Relaxed structures: P63/mmc Dy(10-10) on Fm-3m YP(100)

5 cells of Dy(10-10) on 6 of YP(100), with [2-423] along [01-3]; the film is strained by −0.9% and −3.3% in the plane and +1.2% along its normal. The learned potential PET-MAD placed the film on the substrate, for up to three pairs of terminations. DFT then relaxed up to 6 Å on each side of the interface, with the rest of the substrate held and the rest of the film rigid, and the same atoms of each slab alone.

The interface (Dy40P30Y30), relaxed in r2SCAN+rVV10:
100
Lattice="4.009 8.018 0 -8.018 8.018 0 0 0 38.4" pbc="T T F"
P -2.004 2.008 6.985
P -6.013 6.017 6.985
P -2.004 6.017 6.985
P 2.005 6.017 6.985
P -6.013 10.026 6.985
P -2.004 10.026 6.985
Y -0.001 0.004 7.104
Y -4.01 4.013 7.104
Y 0 4.013 7.104
Y -4.01 8.022 7.104
Y -0.001 8.022 7.104
Y -4.01 12.031 7.104
Y -2.005 2.006 9.832
Y -6.014 6.015 9.832
Y -2.005 6.015 9.832
Y 2.004 6.015 9.832
Y -6.014 10.024 9.832
Y -2.005 10.024 9.832
P -0.003 4.011 9.858
P -4.012 8.02 9.858
P -0.003 8.02 9.858
P 4.006 8.02 9.858
P -4.012 12.029 9.858
P -0.003 12.029 9.858
Y 0 0 12.677
P -2.005 2.005 12.677
Y -4.009 4.009 12.677
Y 0 4.009 12.677
P -6.013 6.013 12.677
P -2.005 6.013 12.677
P 2.004 6.013 12.677
Y -4.009 8.018 12.677
Y 0 8.018 12.677
P -6.013 10.023 12.677
P -2.005 10.023 12.677
Y -4.009 12.027 12.677
Y -6.012 6.012 15.444
P -0.005 0.013 15.536
Y -2.005 2.004 15.504
P 0 4.03 15.504
Y -2.025 6.011 15.473
Y 2.025 6.013 15.468
P -4.011 8.037 15.502
P 0.002 7.993 15.504
Y -6.022 10.033 15.494
Y -1.994 10.007 15.495
P -4.008 12.007 15.498
P 0.005 12.01 15.534
Y -0.031 4.08 18.171
Y 0.032 7.941 18.169
Y -4.114 8.05 18.173
Y -3.898 11.977 18.164
P -2.007 14.026 18.195
Y -7.994 8.013 18.276
Y -0.024 12.027 18.273
P 2.005 10.02 18.541
P -1.942 9.91 18.726
P -6.076 10.124 18.734
P -2.006 6.009 18.78
P 2.008 6.011 18.798
Dy -0.339 2.431 20.936
Dy -2.605 7.79 20.91
Dy 0.346 9.572 20.93
Dy -5.417 12.215 20.901
Dy -2.005 14.023 20.87
Dy 0.006 5.999 21.382
Dy -5.622 9.067 21.596
Dy -2.393 10.95 21.586
Dy -3.043 4.56 21.728
Dy 3.045 7.446 21.738
Dy 1.143 3.607 23.774
Dy -4.396 6.804 23.833
Dy -1.132 8.391 23.769
Dy -3.62 13.21 23.831
Dy 2.007 10.006 23.852
Dy -7.233 8.39 24.746
Dy -4.004 10.005 24.732
Dy -0.782 11.624 24.742
Dy -1.604 5.225 24.784
Dy 1.607 6.772 24.788
Dy -0.397 2.792 26.922
Dy -2.803 7.603 26.922
Dy 0.404 9.207 26.922
Dy -5.208 12.414 26.922
Dy -2.001 14.018 26.922
Dy -3.204 4.397 28.039
Dy 0.003 6 28.039
Dy 3.21 7.604 28.039
Dy -5.61 9.207 28.039
Dy -2.402 10.811 28.039
Dy 1.199 3.587 30.012
Dy -4.414 6.795 30.012
Dy -1.206 8.398 30.012
Dy 2.001 10.002 30.012
Dy -3.612 13.209 30.012
Dy -1.607 5.194 31.181
Dy 1.601 6.797 31.181
Dy -7.219 8.401 31.181
Dy -4.012 10.005 31.181
Dy -0.805 11.608 31.181

The strained slab of P63/mmc Dy(10-10) alone (Dy40), relaxed in r2SCAN+rVV10:
40
Lattice="4.009 8.018 0 -8.018 8.018 0 0 0 24" pbc="T T F"
Dy -0.397 2.788 6.778
Dy -2.805 7.604 6.778
Dy 0.404 9.204 6.778
Dy -5.21 12.412 6.778
Dy -2.004 14.019 6.778
Dy -3.205 4.395 7.958
Dy 0.001 5.997 7.959
Dy 3.208 7.601 7.961
Dy -5.611 9.206 7.961
Dy -2.403 10.81 7.959
Dy 1.205 3.593 9.831
Dy -4.408 6.8 9.83
Dy -1.2 8.404 9.829
Dy 2.007 10.008 9.83
Dy -3.606 13.214 9.83
Dy -1.602 5.197 10.944
Dy 1.605 6.8 10.944
Dy -7.214 8.403 10.944
Dy -4.006 10.007 10.944
Dy -0.8 11.611 10.944
Dy -0.397 2.792 13.08
Dy -2.802 7.603 13.08
Dy 0.405 9.207 13.08
Dy -5.207 12.414 13.08
Dy -2 14.018 13.08
Dy -3.204 4.397 14.197
Dy 0.004 6 14.197
Dy 3.211 7.604 14.197
Dy -5.609 9.207 14.197
Dy -2.402 10.811 14.197
Dy 1.2 3.587 16.17
Dy -4.413 6.795 16.17
Dy -1.206 8.398 16.17
Dy 2.001 10.002 16.17
Dy -3.611 13.209 16.17
Dy -1.606 5.194 17.338
Dy 1.601 6.797 17.338
Dy -7.218 8.401 17.338
Dy -4.011 10.005 17.338
Dy -0.804 11.608 17.338
